Relaxed structures: Fm-3m SrF2(110) on P-4m2 InGaAs2(100) [zincblende (110)]

3 cells of SrF2(110) on 3 of InGaAs2(100), with [1-1-2] along [011]; the film is strained by +2.7% and +1.1% in the plane and −1.6% along its normal. The learned potential PET-MAD placed the film on the substrate, for up to three pairs of terminations. DFT then relaxed up to 6 Å on each side of the interface, with the rest of the substrate held and the rest of the film rigid, and the same atoms of each slab alone.

The interface (36 As, 54 F, 18 Ga, 18 In and 27 Sr atoms), relaxed in r2SCAN+rVV10:
153
Lattice="4.1287 5.929 0 -8.2574 5.929 0 0 0 56" pbc="T T F"
As -0.004 1.472 7.114
As -4.133 7.401 7.114
As -0.004 7.401 7.114
Ga -2.068 2.571 7.883
Ga -6.197 8.5 7.883
Ga -2.068 8.5 7.883
In 0.001 0.029 9.349
In -4.128 5.958 9.349
In 0.001 5.958 9.349
As -2.065 4.346 9.543
As 2.063 4.346 9.543
As -2.065 10.274 9.543
As 0.002 1.565 11.52
As -4.127 7.494 11.52
As 0.002 7.494 11.52
Ga -2.063 2.944 11.585
Ga -6.191 8.873 11.585
Ga -2.063 8.873 11.585
In 0 0 13.621
As -2.064 4.327 13.621
As 2.064 4.327 13.621
In -4.129 5.929 13.621
In 0 5.929 13.621
As -2.064 10.256 13.621
As 0 1.602 15.685
Ga -2.064 2.965 15.685
Ga 2.064 2.965 15.685
As -4.129 7.531 15.685
As 0 7.531 15.685
Ga -2.064 8.893 15.685
In 0 0 17.749
As -2.064 4.327 17.749
As 2.064 4.327 17.749
In -4.129 5.929 17.749
In 0 5.929 17.749
As -2.064 10.256 17.749
As 0 1.602 19.814
Ga -2.064 2.965 19.814
Ga 2.064 2.965 19.814
As -4.129 7.531 19.814
As 0 7.531 19.814
Ga -2.064 8.893 19.814
In 0 0 21.878
As -2.064 4.327 21.878
As 2.064 4.327 21.878
In -4.129 5.929 21.878
In 0 5.929 21.878
As -2.064 10.256 21.878
As 0 1.602 23.942
Ga -2.064 2.965 23.942
Ga 2.064 2.965 23.942
As -4.129 7.531 23.942
As 0 7.531 23.942
Ga -2.064 8.893 23.942
In -0.009 0.016 26.035
As -2.047 4.345 25.97
As 2.053 4.329 26.001
In -4.132 5.915 25.977
In 0.012 5.969 26.043
As -2.074 10.243 26.012
Ga -2.079 3.036 28.046
As -4.138 7.583 28.023
As -0.027 1.634 28.125
Ga 2.041 3.004 28.086
As 0.031 7.534 28.147
Ga -2.034 8.901 28.1
In -4.189 5.586 29.616
In -4.142 11.584 29.901
In 0.096 5.73 30.065
As 2.074 4.073 30.249
As -2.054 4.244 30.17
As -2.062 10.069 30.253
F 0.558 6.67 31.903
F -0.148 0.18 32.201
Sr -1.706 2.078 32.737
F -4.891 7.165 32.802
Sr -4.155 9.489 32.759
F -0.87 4.324 33.039
Sr -2.824 5.782 33.047
F -3.533 3.523 33.115
F -2.311 8.109 33.079
F -0.109 2.266 34.739
Sr -6.324 6.809 34.749
F -5.673 9.349 34.666
F -2.935 10.358 34.707
F 1.289 7.185 34.78
Sr -0.829 8.765 34.831
Sr 0.514 4.816 34.85
F -4.331 5.356 34.962
F -1.45 6.308 34.999
Sr -1.502 1.839 36.799
F -3.54 3.328 36.839
F -0.832 4.276 36.827
F 1.949 5.311 36.836
F -7.706 6.293 36.806
F -4.988 7.373 36.781
F -2.264 8.313 36.844
Sr -4.271 9.792 36.798
Sr -2.91 5.82 36.877
F -0.126 2.366 38.828
Sr 0.545 4.829 38.828
F -4.287 5.315 38.828
F -1.502 6.319 38.828
Sr -6.336 6.805 38.828
F 1.217 7.292 38.828
Sr -0.831 8.782 38.828
F -5.664 9.268 38.828
F -2.879 10.272 38.828
Sr -1.519 1.865 40.836
F -3.567 3.355 40.836
F -0.847 4.327 40.836
F 1.938 5.331 40.836
Sr -2.895 5.817 40.836
F -7.728 6.303 40.836
F -4.943 7.307 40.836
F -2.223 8.28 40.836
Sr -4.271 9.77 40.836
F -0.126 2.366 42.844
Sr 0.545 4.829 42.844
F -4.287 5.315 42.844
F -1.502 6.319 42.844
Sr -6.336 6.805 42.844
F 1.217 7.292 42.844
Sr -0.831 8.782 42.844
F -5.664 9.268 42.844
F -2.879 10.272 42.844
Sr -1.519 1.865 44.829
Sr -2.896 5.818 44.829
Sr -4.272 9.771 44.829
F -3.567 3.354 44.867
F -0.843 4.326 44.867
F 1.938 5.331 44.867
F -7.724 6.302 44.867
F -4.943 7.307 44.867
F -2.219 8.278 44.867
F -0.119 2.365 46.836
F -4.294 5.31 46.836
F -1.495 6.318 46.836
F 1.211 7.286 46.836
F -5.67 9.262 46.836
F -2.872 10.271 46.836
Sr 0.545 4.826 46.931
Sr -6.336 6.803 46.931
Sr -0.831 8.779 46.931
Sr -1.518 1.859 48.705
Sr -2.894 5.812 48.705
Sr -4.271 9.764 48.705
F -3.469 3.389 48.834
F -0.939 4.283 48.834
F 2.036 5.365 48.834
F -7.82 6.26 48.834
F -4.845 7.342 48.834
F -2.315 8.236 48.834

The strained slab of Fm-3m SrF2(110) alone (54 F and 27 Sr atoms), relaxed in r2SCAN+rVV10:
81
Lattice="4.1287 5.929 0 -8.2574 5.929 0 0 0 30.24" pbc="T T F"
F -3.472 3.399 7.123
F -0.943 4.294 7.122
F 2.033 5.376 7.123
F -7.824 6.27 7.122
F -4.848 7.352 7.123
F -2.319 8.247 7.122
Sr -1.521 1.87 7.251
Sr -2.898 5.823 7.251
Sr -4.274 9.775 7.251
Sr 0.542 4.837 9.025
Sr -6.339 6.813 9.025
Sr -0.834 8.79 9.025
F -0.122 2.376 9.12
F -4.296 5.32 9.121
F -1.498 6.329 9.12
F 1.208 7.296 9.121
F -5.673 9.273 9.121
F -2.874 10.282 9.12
Sr -1.522 1.874 11.126
F -3.571 3.364 11.09
F -0.847 4.335 11.09
F 1.934 5.34 11.09
Sr -2.899 5.827 11.126
F -7.729 6.312 11.09
F -4.947 7.317 11.09
F -2.224 8.288 11.09
Sr -4.275 9.779 11.126
F -0.13 2.377 13.112
Sr 0.542 4.839 13.112
F -4.291 5.325 13.112
F -1.506 6.329 13.112
Sr -6.339 6.815 13.112
F 1.214 7.302 13.112
Sr -0.834 8.792 13.112
F -5.667 9.278 13.112
F -2.882 10.282 13.112
Sr -1.522 1.875 15.12
F -3.57 3.365 15.12
F -0.85 4.337 15.12
F 1.935 5.341 15.12
Sr -2.899 5.827 15.12
F -7.732 6.314 15.12
F -4.947 7.317 15.12
F -2.227 8.29 15.12
Sr -4.275 9.78 15.12
F -0.13 2.377 17.128
Sr 0.542 4.839 17.128
F -4.291 5.325 17.128
F -1.506 6.329 17.128
Sr -6.339 6.815 17.128
F 1.214 7.302 17.128
Sr -0.834 8.792 17.128
F -5.667 9.278 17.128
F -2.882 10.282 17.128
Sr -1.523 1.875 19.113
Sr -2.899 5.828 19.113
Sr -4.275 9.781 19.113
F -3.57 3.364 19.151
F -0.847 4.336 19.151
F 1.935 5.341 19.151
F -7.728 6.312 19.151
F -4.946 7.317 19.151
F -2.223 8.288 19.151
F -0.123 2.376 21.12
F -4.298 5.32 21.12
F -1.499 6.328 21.12
F 1.207 7.296 21.12
F -5.674 9.272 21.12
F -2.875 10.281 21.12
Sr 0.542 4.836 21.215
Sr -6.339 6.813 21.215
Sr -0.834 8.789 21.215
Sr -1.522 1.869 22.988
Sr -2.898 5.822 22.988
Sr -4.274 9.774 22.988
F -3.472 3.399 23.118
F -0.943 4.293 23.117
F 2.033 5.375 23.118
F -7.824 6.27 23.117
F -4.849 7.352 23.118
F -2.319 8.246 23.117

The interface (36 As, 54 F, 18 Ga, 18 In and 27 Sr atoms), relaxed in r2SCAN+rVV10:
153
Lattice="4.1287 5.929 0 -8.2574 5.929 0 0 0 56" pbc="T T F"
As -2.07 4.101 6.907
As 2.058 4.101 6.907
As -2.07 10.031 6.907
In -4.135 5.509 7.545
In -0.006 5.509 7.545
In -4.135 11.438 7.545
Ga -2.063 2.978 9.107
Ga 2.066 2.978 9.107
Ga -2.063 8.907 9.107
As 0 1.605 9.153
As -4.128 7.534 9.153
As 0 7.534 9.153
As -2.064 4.307 11.222
As 2.065 4.307 11.222
In -4.128 5.923 11.245
In 0.001 5.923 11.245
As -2.064 10.236 11.222
In -4.128 11.852 11.245
As 0 1.602 13.294
Ga -2.064 2.965 13.294
Ga 2.064 2.965 13.294
As -4.129 7.531 13.294
As 0 7.531 13.294
Ga -2.064 8.893 13.294
In 0 0 15.359
As -2.064 4.327 15.359
As 2.064 4.327 15.359
In -4.129 5.929 15.359
In 0 5.929 15.359
As -2.064 10.256 15.359
As 0 1.602 17.423
Ga -2.064 2.965 17.423
Ga 2.064 2.965 17.423
As -4.129 7.531 17.423
As 0 7.531 17.423
Ga -2.064 8.893 17.423
In 0 0 19.488
As -2.064 4.327 19.488
As 2.064 4.327 19.488
In -4.129 5.929 19.488
In 0 5.929 19.488
As -2.064 10.256 19.488
As 0 1.602 21.552
Ga -2.064 2.965 21.552
Ga 2.064 2.965 21.552
As -4.129 7.531 21.552
As 0 7.531 21.552
Ga -2.064 8.893 21.552
In 0 0 23.616
As -2.064 4.327 23.616
As 2.064 4.327 23.616
In -4.129 5.929 23.616
In 0 5.929 23.616
As -2.064 10.256 23.616
Ga -2.074 2.946 25.647
Ga -6.207 8.87 25.642
As -0.014 1.559 25.735
As -4.145 7.495 25.715
As -0.012 7.501 25.719
Ga -2.081 8.877 25.657
As 2.06 4.332 27.691
As -2.085 4.366 27.678
As -2.098 10.265 27.72
In -0.021 0.037 27.917
In -0.002 5.937 27.853
In -4.163 5.956 27.867
Ga -2.062 2.597 29.343
Ga -6.247 8.449 29.316
Ga -2.113 8.484 29.395
As -0.013 7.408 30.043
As -4.181 7.367 30.121
As -0.037 1.462 30.173
F -2.622 3.821 33.016
F -1.082 8.894 33.04
F 0.327 4.882 33.097
F 2.876 5.801 33.089
F -6.548 6.898 33.065
Sr 2.288 3.394 33.228
Sr -4.576 5.381 33.163
Sr 0.9 7.316 33.195
F -4.005 7.829 33.154
Sr 0.23 0.425 34.98
Sr -1.163 4.365 34.971
Sr -2.514 8.345 34.996
F -1.819 1.918 35.073
F 0.889 2.874 35.09
F -5.975 4.871 35.059
F -3.187 5.857 35.059
F -0.497 6.838 35.077
F -4.566 9.838 35.1
F -2.544 3.871 37.048
F 0.236 4.88 37.043
F -3.915 7.824 37.049
Sr 2.288 3.39 37.084
Sr -4.588 5.369 37.071
F 2.96 5.854 37.053
F -6.638 6.855 37.051
Sr 0.914 7.339 37.077
F -1.13 8.84 37.055
Sr 0.225 0.425 39.059
F -1.822 1.915 39.059
F 0.897 2.887 39.059
Sr -1.151 4.378 39.059
F -5.984 4.864 39.059
F -3.199 5.868 39.059
F -0.479 6.84 39.059
Sr -2.527 8.33 39.059
F -4.575 9.82 39.059
Sr 2.29 3.389 41.068
F -2.543 3.876 41.067
F 0.242 4.88 41.067
Sr -4.591 5.366 41.068
F 2.962 5.852 41.067
F -6.639 6.856 41.067
Sr 0.914 7.342 41.068
F -3.919 7.828 41.067
F -1.134 8.832 41.067
Sr 0.225 0.425 43.075
F -1.822 1.915 43.075
F 0.897 2.887 43.075
Sr -1.151 4.378 43.075
F -5.984 4.864 43.075
F -3.199 5.868 43.075
F -0.479 6.84 43.075
Sr -2.527 8.33 43.075
F -4.575 9.82 43.075
Sr 2.289 3.39 45.06
F -2.539 3.874 45.098
F 0.242 4.879 45.098
Sr -4.592 5.367 45.06
F 2.966 5.85 45.098
F -6.639 6.856 45.098
Sr 0.913 7.343 45.06
F -3.915 7.827 45.098
F -1.134 8.832 45.098
F -1.815 1.914 47.067
F 0.891 2.882 47.067
F -5.99 4.858 47.067
F -3.192 5.867 47.067
F -0.485 6.835 47.067
F -4.568 9.819 47.067
Sr 0.225 0.422 47.162
Sr -1.151 4.375 47.162
Sr -2.527 8.327 47.162
Sr 2.29 3.384 48.936
Sr -4.591 5.36 48.936
Sr 0.914 7.336 48.936
F -2.635 3.832 49.065
F 0.34 4.914 49.065
F 2.87 5.808 49.065
F -6.541 6.89 49.065
F -4.011 7.785 49.065
F -1.036 8.867 49.065
